Relaxed structures: Pd3AuSn6

In Pd3AuSn6, every Pd atom was replaced by Co or Cu. Each began in the structure of Pd3AuSn6, and the atoms and the lattice relaxed within its symmetry.

Pd3AuSn6 (R-3m), relaxed in PBEsol:
{"group": "R-3m", "cell": {"a": 4.393, "c": 39.159}, "sites": [["Au", "3b", 0, 0, 0.5], ["Pd", "3a", 0, 0, 0], ["Pd", "6c", 0, 0, 0.4303], ["Sn", "6c", 0, 0, 0.0731], ["Sn", "6c", 0, 0, 0.2028], ["Sn", "6c", 0, 0, 0.3601]]}

Pd3AuSn6 (R-3m), relaxed in r2SCAN+rVV10:
{"group": "R-3m", "cell": {"a": 4.396, "c": 39.231}, "sites": [["Au", "3b", 0, 0, 0.5], ["Pd", "3a", 0, 0, 0], ["Pd", "6c", 0, 0, 0.4301], ["Sn", "6c", 0, 0, 0.0729], ["Sn", "6c", 0, 0, 0.2029], ["Sn", "6c", 0, 0, 0.3602]]}

Pd3AuSn6 (R-3m), relaxed in HSEsol:
{"group": "R-3m", "cell": {"a": 4.367, "c": 38.921}, "sites": [["Au", "3b", 0, 0, 0.5], ["Pd", "3a", 0, 0, 0], ["Pd", "6c", 0, 0, 0.43], ["Sn", "6c", 0, 0, 0.0728], ["Sn", "6c", 0, 0, 0.2032], ["Sn", "6c", 0, 0, 0.3601]]}

Pd3AuSn6 (R-3m), relaxed in HSE06:
{"group": "R-3m", "cell": {"a": 4.413, "c": 39.346}, "sites": [["Au", "3b", 0, 0, 0.5], ["Pd", "3a", 0, 0, 0], ["Pd", "6c", 0, 0, 0.43], ["Sn", "6c", 0, 0, 0.0728], ["Sn", "6c", 0, 0, 0.2034], ["Sn", "6c", 0, 0, 0.3601]]}

Co3AuSn6 (R-3m), relaxed in PBEsol:
{"group": "R-3m", "cell": {"a": 4.161, "c": 38.117}, "sites": [["Au", "3b", 0, 0, 0.5], ["Co", "3a", 0, 0, 0], ["Co", "6c", 0, 0, 0.4306], ["Sn", "6c", 0, 0, 0.072], ["Sn", "6c", 0, 0, 0.2068], ["Sn", "6c", 0, 0, 0.3595]]}

Co3AuSn6 (R-3m), relaxed in r2SCAN+rVV10:
{"group": "R-3m", "cell": {"a": 4.164, "c": 38.147}, "sites": [["Au", "3b", 0, 0, 0.5], ["Co", "3a", 0, 0, 0], ["Co", "6c", 0, 0, 0.4304], ["Sn", "6c", 0, 0, 0.0718], ["Sn", "6c", 0, 0, 0.2072], ["Sn", "6c", 0, 0, 0.3595]]}

Co3AuSn6 (R-3m), relaxed in HSEsol:
{"group": "R-3m", "cell": {"a": 4.105, "c": 38.09}, "sites": [["Au", "3b", 0, 0, 0.5], ["Co", "3a", 0, 0, 0], ["Co", "6c", 0, 0, 0.4304], ["Sn", "6c", 0, 0, 0.0716], ["Sn", "6c", 0, 0, 0.2075], ["Sn", "6c", 0, 0, 0.3598]]}

Co3AuSn6 (R-3m), relaxed in HSE06:
{"group": "R-3m", "cell": {"a": 4.145, "c": 38.51}, "sites": [["Au", "3b", 0, 0, 0.5], ["Co", "3a", 0, 0, 0], ["Co", "6c", 0, 0, 0.4304], ["Sn", "6c", 0, 0, 0.0716], ["Sn", "6c", 0, 0, 0.2076], ["Sn", "6c", 0, 0, 0.3598]]}

Cu3AuSn6 (R-3m), relaxed in PBEsol:
{"group": "R-3m", "cell": {"a": 4.376, "c": 38.204}, "sites": [["Au", "3b", 0, 0, 0.5], ["Cu", "3a", 0, 0, 0], ["Cu", "6c", 0, 0, 0.4313], ["Sn", "6c", 0, 0, 0.0744], ["Sn", "6c", 0, 0, 0.2019], ["Sn", "6c", 0, 0, 0.3599]]}

Cu3AuSn6 (R-3m), relaxed in r2SCAN+rVV10:
{"group": "R-3m", "cell": {"a": 4.375, "c": 38.3}, "sites": [["Au", "3b", 0, 0, 0.5], ["Cu", "3a", 0, 0, 0], ["Cu", "6c", 0, 0, 0.4313], ["Sn", "6c", 0, 0, 0.0742], ["Sn", "6c", 0, 0, 0.2022], ["Sn", "6c", 0, 0, 0.36]]}

Cu3AuSn6 (R-3m), relaxed in HSEsol:
{"group": "R-3m", "cell": {"a": 4.358, "c": 38.256}, "sites": [["Au", "3b", 0, 0, 0.5], ["Cu", "3a", 0, 0, 0], ["Cu", "6c", 0, 0, 0.4315], ["Sn", "6c", 0, 0, 0.0739], ["Sn", "6c", 0, 0, 0.2015], ["Sn", "6c", 0, 0, 0.3604]]}

Cu3AuSn6 (R-3m), relaxed in HSE06:
{"group": "R-3m", "cell": {"a": 4.412, "c": 38.698}, "sites": [["Au", "3b", 0, 0, 0.5], ["Cu", "3a", 0, 0, 0], ["Cu", "6c", 0, 0, 0.4315], ["Sn", "6c", 0, 0, 0.0738], ["Sn", "6c", 0, 0, 0.2013], ["Sn", "6c", 0, 0, 0.3605]]}

Cu3AuSn6 (R-3m), held on the lattice of Pd3AuSn6, relaxed in r2SCAN:
{"group": "R-3m", "cell": {"a": 4.42, "c": 39.402}, "sites": [["Au", "3b", 0, 0, 0.5], ["Cu", "3a", 0, 0, 0], ["Cu", "6c", 0, 0, 0.4317], ["Sn", "6c", 0, 0, 0.0741], ["Sn", "6c", 0, 0, 0.202], ["Sn", "6c", 0, 0, 0.3605]]}

Cu3AuSn6 (R-3m), held on the lattice of Pd3AuSn6, relaxed in PBEsol:
{"group": "R-3m", "cell": {"a": 4.393, "c": 39.16}, "sites": [["Au", "3b", 0, 0, 0.5], ["Cu", "3a", 0, 0, 0], ["Cu", "6c", 0, 0, 0.4319], ["Sn", "6c", 0, 0, 0.0744], ["Sn", "6c", 0, 0, 0.2015], ["Sn", "6c", 0, 0, 0.3604]]}

Cu3AuSn6 (R-3m), held on the lattice of Pd3AuSn6, relaxed in r2SCAN+rVV10:
{"group": "R-3m", "cell": {"a": 4.396, "c": 39.237}, "sites": [["Au", "3b", 0, 0, 0.5], ["Cu", "3a", 0, 0, 0], ["Cu", "6c", 0, 0, 0.4318], ["Sn", "6c", 0, 0, 0.0741], ["Sn", "6c", 0, 0, 0.2019], ["Sn", "6c", 0, 0, 0.3605]]}

Cu3AuSn6 (R-3m), held on the lattice of Pd3AuSn6, relaxed in HSEsol:
{"group": "R-3m", "cell": {"a": 4.367, "c": 38.934}, "sites": [["Au", "3b", 0, 0, 0.5], ["Cu", "3a", 0, 0, 0], ["Cu", "6c", 0, 0, 0.432], ["Sn", "6c", 0, 0, 0.0736], ["Sn", "6c", 0, 0, 0.2011], ["Sn", "6c", 0, 0, 0.361]]}

Cu3AuSn6 (R-3m), held on the lattice of Pd3AuSn6, relaxed in HSE06:
{"group": "R-3m", "cell": {"a": 4.414, "c": 39.34}, "sites": [["Au", "3b", 0, 0, 0.5], ["Cu", "3a", 0, 0, 0], ["Cu", "6c", 0, 0, 0.4319], ["Sn", "6c", 0, 0, 0.0735], ["Sn", "6c", 0, 0, 0.2009], ["Sn", "6c", 0, 0, 0.3611]]}
